Relaxed surfaces of HoSe2 (P4/nmm)

Miller indices refer to the conventional cell with roughly a = 4.0 Å, c = 8.3 Å. A slab's termination, or an adsorbate's site, needn't be the most stable one. Unless it was free, the lattice is the bulk crystal's, which may come from another functional.

A (111) slab (10 Ho and 20 Se atoms), relaxed in r2SCAN+rVV10:
30
Lattice="5.6995 0 0 2.8498 8.6801 0 0 0 27.3296" pbc="T T F"
Se 2.85 2.42 7.918
Ho 5.7 1.622 8.018
Se 4.257 7.783 8.022
Se 7.142 7.783 8.022
Se 5.7 4.396 8.707
Ho 2.85 5.174 8.994
Ho 2.85 0.568 10.237
Se 5.7 1.343 10.723
Se 4.273 6.723 11.123
Se 7.126 6.723 11.123
Se 2.85 3.393 11.319
Ho 5.7 4.105 11.519
Ho 2.85 8.494 13.126
Se 2.85 0.506 13.299
Se 4.28 5.873 13.665
Se 7.119 5.873 13.665
Se 5.7 2.56 14.031
Ho 2.85 3.253 14.204
Ho 5.7 7.641 15.81
Se 2.85 8.353 16.011
Se 4.273 5.024 16.207
Se 7.126 5.024 16.207
Se 2.85 1.723 16.607
Ho 5.7 2.499 17.092
Ho 2.85 6.572 18.335
Se 5.7 7.351 18.623
Ho 2.85 1.445 19.312
Se 1.442 3.964 19.307
Se 4.257 3.964 19.307
Se 5.7 0.647 19.411

A (001) slab (4 Ho and 8 Se atoms), relaxed in r2SCAN+rVV10:
12
Lattice="4.0302 0 0 0 4.0302 0 0 0 29.5981" pbc="T T F"
Se 3.023 3.023 7.57
Ho 1.008 1.008 8.486
Se 3.023 1.008 10.694
Se 1.008 3.023 10.694
Ho 3.023 3.023 12.937
Se 1.008 1.008 13.728
Se 3.023 3.023 15.87
Ho 1.008 1.008 16.661
Se 3.023 1.008 18.904
Se 1.008 3.023 18.904
Ho 3.023 3.023 21.112
Se 1.008 1.008 22.028

A (110) slab (20 Ho and 40 Se atoms), relaxed in r2SCAN+rVV10:
60
Lattice="5.6995 0 0 0 16.398 0 0 0 29.5888" pbc="T T F"
Se 1.425 0 7.793
Se 4.275 0 7.793
Se 2.85 5.146 8.975
Se 0 11.252 8.975
Se 0 3.016 9.145
Se 2.85 13.382 9.145
Ho 2.85 2.297 9.209
Ho 0 14.101 9.209
Ho 0 5.764 9.34
Ho 2.85 10.633 9.34
Se 1.425 8.199 9.931
Se 4.275 8.199 9.931
Se 1.425 0 10.467
Se 4.275 0 10.467
Ho 2.85 6.154 11.845
Ho 0 10.244 11.845
Ho 0 2.372 11.926
Ho 2.85 14.026 11.926
Se 2.85 3.119 11.951
Se 0 5.27 12.012
Se 2.85 11.128 12.012
Se 0 13.279 11.951
Se 1.425 0 13.107
Se 4.275 0 13.107
Se 1.425 8.199 13.39
Se 4.275 8.199 13.39
Ho 2.85 2.194 14.742
Ho 0 14.204 14.742
Se 0 3.027 14.788
Se 2.85 5.172 14.801
Ho 0 6.005 14.847
Ho 2.85 10.393 14.847
Se 0 11.226 14.801
Se 2.85 13.371 14.788
Se 1.425 0 16.199
Se 4.275 0 16.199
Se 1.425 8.199 16.481
Se 4.275 8.199 16.481
Se 2.85 2.929 17.576
Se 0 5.08 17.638
Se 2.85 11.318 17.638
Se 0 13.469 17.576
Ho 0 2.045 17.744
Ho 2.85 5.827 17.662
Ho 0 10.571 17.662
Ho 2.85 14.353 17.744
Se 1.425 8.199 19.121
Se 4.275 8.199 19.121
Se 1.425 0 19.658
Se 4.275 0 19.658
Ho 2.85 2.435 20.248
Ho 0 13.963 20.248
Se 2.85 5.183 20.443
Ho 0 5.902 20.38
Ho 2.85 10.496 20.38
Se 0 11.215 20.443
Se 0 3.053 20.614
Se 2.85 13.345 20.614
Se 1.425 8.199 21.795
Se 4.275 8.199 21.795

A (112) slab (10 Ho and 20 Se atoms), relaxed in r2SCAN+rVV10:
30
Lattice="5.6995 0 0 0 9.9854 0 0 0 27.0396" pbc="T T F"
Se 1.442 8.626 7.755
Se 3.018 1.667 8.14
Ho 0.103 1.162 8.283
Se 0.148 3.548 9.525
Se 1.204 6.985 9.493
Se 4.092 6.914 9.554
Ho 2.995 4.037 9.989
Ho 2.802 9.413 10.162
Se 5.65 0.09 10.728
Se 2.877 1.855 11.851
Se 1.464 5.249 12.151
Ho 0.063 2.554 12.35
Se 4.316 5.167 12.274
Ho 5.648 7.743 12.383
Se 2.821 8.423 12.879
Se 0.029 0.162 14.161
Ho 2.901 0.842 14.657
Ho 2.786 6.031 14.69
Se 4.233 3.418 14.766
Se 1.386 3.335 14.889
Se 5.672 6.73 15.188
Se 2.899 8.494 16.312
Ho 0.048 9.157 16.877
Ho 5.554 4.548 17.051
Se 1.646 1.599 17.546
Se 4.457 1.671 17.485
Se 2.701 5.037 17.515
Ho 2.746 7.423 18.757
Se 5.531 6.917 18.899
Se 1.408 9.944 19.285

A (110) slab (20 Ho and 40 Se atoms), relaxed in r2SCAN+rVV10:
60
Lattice="5.6995 0 0 0 16.398 0 0 0 29.5888" pbc="T T F"
Se 2.85 3.001 7.709
Se 0 5.198 7.709
Ho 0 2.346 8.059
Ho 2.85 5.853 8.059
Se 1.445 8.234 8.868
Se 4.255 8.234 8.868
Se 1.405 16.363 8.868
Se 4.295 16.363 8.868
Ho 2.85 2.104 10.493
Ho 0 6.095 10.493
Se 0 11.272 10.545
Se 2.85 13.325 10.545
Ho 2.85 10.38 10.582
Ho 0 14.217 10.582
Se 0 3.075 10.671
Se 2.85 5.124 10.671
Se 1.425 8.205 12.097
Se 4.274 8.205 12.097
Se 1.424 16.392 12.097
Se 4.275 16.392 12.097
Ho 0 10.545 13.303
Ho 2.85 14.052 13.303
Ho 0 2.299 13.417
Se 2.85 3.012 13.415
Se 0 5.187 13.415
Ho 2.85 5.9 13.417
Se 2.85 11.197 13.38
Se 0 13.4 13.38
Se 1.433 0 14.794
Se 4.266 0 14.794
Se 1.416 8.199 14.794
Se 4.283 8.199 14.794
Se 0 2.998 16.209
Se 2.85 5.201 16.209
Ho 2.85 10.498 16.171
Se 0 11.211 16.174
Se 2.85 13.386 16.174
Ho 0 14.099 16.171
Ho 2.85 2.346 16.286
Ho 0 5.853 16.286
Se 1.424 0.006 17.491
Se 4.275 0.006 17.491
Se 1.425 8.193 17.491
Se 4.274 8.193 17.491
Se 2.85 11.274 18.918
Se 0 13.323 18.918
Ho 0 2.181 19.006
Se 2.85 3.073 19.044
Se 0 5.126 19.044
Ho 2.85 6.018 19.006
Ho 0 10.303 19.096
Ho 2.85 14.294 19.096
Se 1.405 0.035 20.721
Se 4.295 0.035 20.721
Se 1.445 8.164 20.721
Se 4.255 8.164 20.721
Ho 2.85 10.545 21.529
Ho 0 14.052 21.529
Se 0 11.2 21.879
Se 2.85 13.397 21.879
